Relaxed point defects in NiPd2 (I4/mmm)

Each is one defect in a periodic cell, named by the atoms that it adds and removes. Nearby atoms may have rearranged, and its site needn't be the most stable one. Unless it was free, the lattice is the bulk crystal's, which may come from another functional.

One Ni vacancy (Ni16Pd34, net moment 27.2 μB), relaxed in r2SCAN:
50
Lattice="-4.1137 6.8562 -5.434 -6.8562 -4.1137 -5.434 -6.8562 -4.1137 5.434" pbc="T T T"
Pd -12.32 1.383 -9.259
Pd -9.61 1.392 -9.259
Pd -13.703 0.014 -7.15
Pd -10.974 0.021 -7.163
Pd -8.241 0.009 -7.15
Pd -8.249 2.738 -7.163
Ni -15.015 -1.351 -5.434
Ni -12.328 -1.348 -5.434
Ni -9.622 -1.336 -5.434
Ni -6.877 -1.302 -5.434
Ni -12.326 1.388 -5.434
Ni -9.616 1.386 -5.434
Ni -6.88 1.385 -5.434
Ni -6.892 4.091 -5.434
Pd -8.216 -2.763 -3.825
Pd -5.506 -2.754 -3.825
Pd -13.709 -2.75 -3.741
Pd -10.973 -2.735 -3.741
Pd -13.703 0.014 -3.718
Pd -10.974 0.021 -3.705
Pd -8.241 0.009 -3.718
Pd -5.478 0.003 -3.741
Pd -8.249 2.738 -3.705
Pd -5.492 2.739 -3.741
Pd -6.856 -4.114 -1.755
Pd -12.334 -4.11 -1.693
Pd -9.577 -4.109 -1.729
Pd -12.349 -1.375 -1.693
Pd -9.585 -1.381 -1.716
Pd -6.852 -1.393 -1.729
Pd -4.123 -1.385 -1.716
Pd -6.853 1.364 -1.693
Pd -4.117 1.379 -1.693
Pd -12.32 1.383 -1.609
Pd -9.61 1.392 -1.609
Ni -10.934 -5.462 0
Ni -10.947 -2.756 0
Ni -8.211 -2.757 0
Ni -5.5 -2.759 0
Ni -10.949 -0.069 0
Ni -8.205 -0.036 0
Ni -5.498 -0.023 0
Ni -2.812 -0.021 0
Pd -9.577 -4.109 1.729
Pd -9.585 -1.381 1.716
Pd -6.852 -1.393 1.729
Pd -4.123 -1.385 1.716
Pd -6.856 -4.114 1.755
Pd -8.216 -2.763 3.825
Pd -5.506 -2.754 3.825

One Pd vacancy (Ni17Pd33, net moment 27.2 μB), relaxed in r2SCAN:
50
Lattice="-4.1137 6.8562 -5.434 -6.8562 -4.1137 -5.434 -6.8562 -4.1137 5.434" pbc="T T T"
Pd -12.32 1.37 -9.145
Pd -9.598 1.392 -9.145
Pd -13.695 0.011 -7.123
Pd -10.97 0.038 -7.148
Pd -8.239 0.017 -7.123
Pd -8.266 2.743 -7.148
Ni -12.305 1.407 -5.475
Ni -9.635 1.408 -5.475
Ni -6.856 -4.114 -5.432
Ni -15.087 -1.371 -5.435
Ni -12.33 -1.366 -5.446
Ni -9.606 -1.364 -5.438
Ni -6.857 -1.375 -5.435
Ni -6.861 1.382 -5.446
Ni -6.864 4.107 -5.438
Pd -13.715 -2.747 -3.759
Pd -10.967 -2.738 -3.759
Pd -5.481 -0.003 -3.759
Pd -5.489 2.745 -3.759
Pd -8.228 -2.764 -3.711
Pd -5.506 -2.742 -3.711
Pd -13.719 -0.004 -3.716
Pd -10.965 0.015 -3.739
Pd -8.224 -0.006 -3.716
Pd -8.242 2.747 -3.739
Pd -12.346 -4.111 -1.738
Pd -9.56 -4.114 -1.714
Pd -12.336 -1.374 -1.738
Pd -9.587 -1.388 -1.689
Pd -6.856 -1.409 -1.714
Pd -4.131 -1.383 -1.689
Pd -12.35 1.38 -1.701
Pd -9.607 1.363 -1.701
Pd -6.853 1.376 -1.738
Pd -4.117 1.366 -1.738
Ni -10.963 -5.478 -0.004
Ni -10.965 -2.753 -0.012
Ni -8.192 -2.779 -0.042
Ni -5.522 -2.778 -0.042
Ni -10.97 0.003 -0.001
Ni -8.22 -0.007 -0.004
Ni -5.496 -0.005 -0.012
Ni -2.739 0 -0.001
Pd -9.584 -4.119 1.695
Pd -6.856 -4.114 1.68
Pd -9.602 -1.365 1.718
Pd -6.861 -1.386 1.695
Pd -4.107 -1.368 1.718
Pd -5.476 -2.751 3.733
Pd -8.219 -2.734 3.733
